Computed properties of AgHf2N3 (P-3m1)

This crystal was built from NaHf2N3 (P-3m1; itself a constructed crystal) by replacing Na by Ag.

PBEsol: plane-wave DFT (Quantum ESPRESSO), gave the structure
HSE06: hybrid DFT (VASP), relaxed for itself
PET-OMAD-S+D3(BJ): machine-learned potential, relaxed for itself
r2SCAN: meta-GGA DFT (VASP), relaxed for itself

Computing times, on virtual CPUs of a shared AMD EPYC server
Method | k-points | One run
PBEsol (Quantum ESPRESSO) | 8×8×3 | 3.4 min on 1 CPU
r2SCAN (VASP) | 8×8×3 | not given
DD-PBE0 (VASP) | 5×5×2 | not given
HSE06 (VASP) | 5×5×2 | not given
RPA@r2SCAN (VASP) | n/a | not given
PET-OMAD-S+D3(BJ) | n/a | under 1 s on 1 CPU
One run is the wall time to compute the 6-atom cell from scratch, at fixed geometry with those k-points, plus any analysis of its bands, orbitals and charges, which differs between methods. One run of DD-PBE0 (VASP) leaves out the run for its permittivity. Semilocal runs correct the energies, forces and stresses of HSE06 (VASP) for a coarse k-mesh, and a single run's time leaves them out. The RPA's time for a cell covers about twenty starts of its program, on the primitive cell and several k-meshes, which count as one run.

A machine-learned potential finds that this structure, once disturbed, distorts and gains at least 110 meV per atom. The HSE06 k-mesh is coarse, which can put its gap about 0.05 eV off.

The crystal is trigonal (P-3m1). Its primitive cell in POSCAR format:
AgHf2N3
1.0
3.2606 0 0
-1.6303 2.8238 0
0 0 8.18
N Ag Hf
3 1 2
Direct
0 0 0.5
0.3333 0.6667 0.7836
0.6667 0.3333 0.2164
0 0 0
0.3333 0.6667 0.3274
0.6667 0.3333 0.6726

Hf has 6 N at 2.09 to 2.35 Å; Ag has 6 N at 2.58 Å.

At 0 K, PBEsol finds it unstable against strain. The RPA's numerical error is about 5 meV per atom in a crystal with a clear gap and 15 in one without, or at times three times that, so it doesn't resolve smaller differences. In RPA@r2SCAN (VASP), at the PBEsol geometry and so with some strain energy, this crystal's formation energy from the elements is −1.152 eV/atom.

Property | PBEsol | HSE06 | PET-OMAD-S+D3(BJ) | r2SCAN
Band gap (eV) | 1.72 | 2.93 | n/a | 2.21
Formation energy (eV/atom) | −1.203 | −1.237 | −1.258 | −1.347
Volume per atom (Å³) | 12.55 | 12.71 | 12.11 | 12.75
Harmonic-mean electron mass (m_e) | 0.607 | 0.543 | n/a | 0.563
Harmonic-mean hole mass (m_e) | 0.94 | n/a | n/a | 1.05
Highest TO phonon at Γ (cm⁻¹) | n/a | n/a | 637 | 641

In PBEsol the gap is indirect; the valence edge is mainly N p and Ag d.